Relaxed crystal structures

CuFe2O4 (P21/m), relaxed in r2SCAN:
{"group": "P2_1/m", "cell": {"a": 3.077, "b": 5.928, "c": 8.179, "beta": 92.49}, "sites": [["Cu", "2a", 0, 0, 0], ["Fe", "2e", 0.4732, 0.25, 0.2633], ["Fe", "2e", -0.0215, 0.75, 0.368], ["O", "2e", 0.3974, 0.25, 0.0245], ["O", "2e", 0.5057, 0.25, 0.4981], ["O", "4f", -0.0275, 0.0168, 0.2491]]}

CuFe3O6 (C2), relaxed in r2SCAN:
{"group": "C2", "cell": {"a": 8.241, "b": 8.122, "c": 6.583, "beta": 106.78}, "sites": [["Fe", "2a", 0, 0.995, 0], ["Fe", "4c", 0.1828, 0.358, 0.1692], ["Fe", "2b", 0, 0.1138, 0.5], ["Fe", "4c", 0.3363, -0.0203, 0.3176], ["Cu", "4c", 0.0858, 0.7351, 0.3194], ["O", "2a", 0, 0.2252, 0], ["O", "2a", 0, 0.776, 0], ["O", "4c", 0.2394, -0.0123, 0.0119], ["O", "4c", 0.0878, 0.9821, 0.3228], ["O", "4c", 0.8289, 0.2464, 0.3522], ["O", "4c", 0.3495, 0.225, 0.3372], ["O", "4c", 0.0823, 0.4908, 0.3351]]}
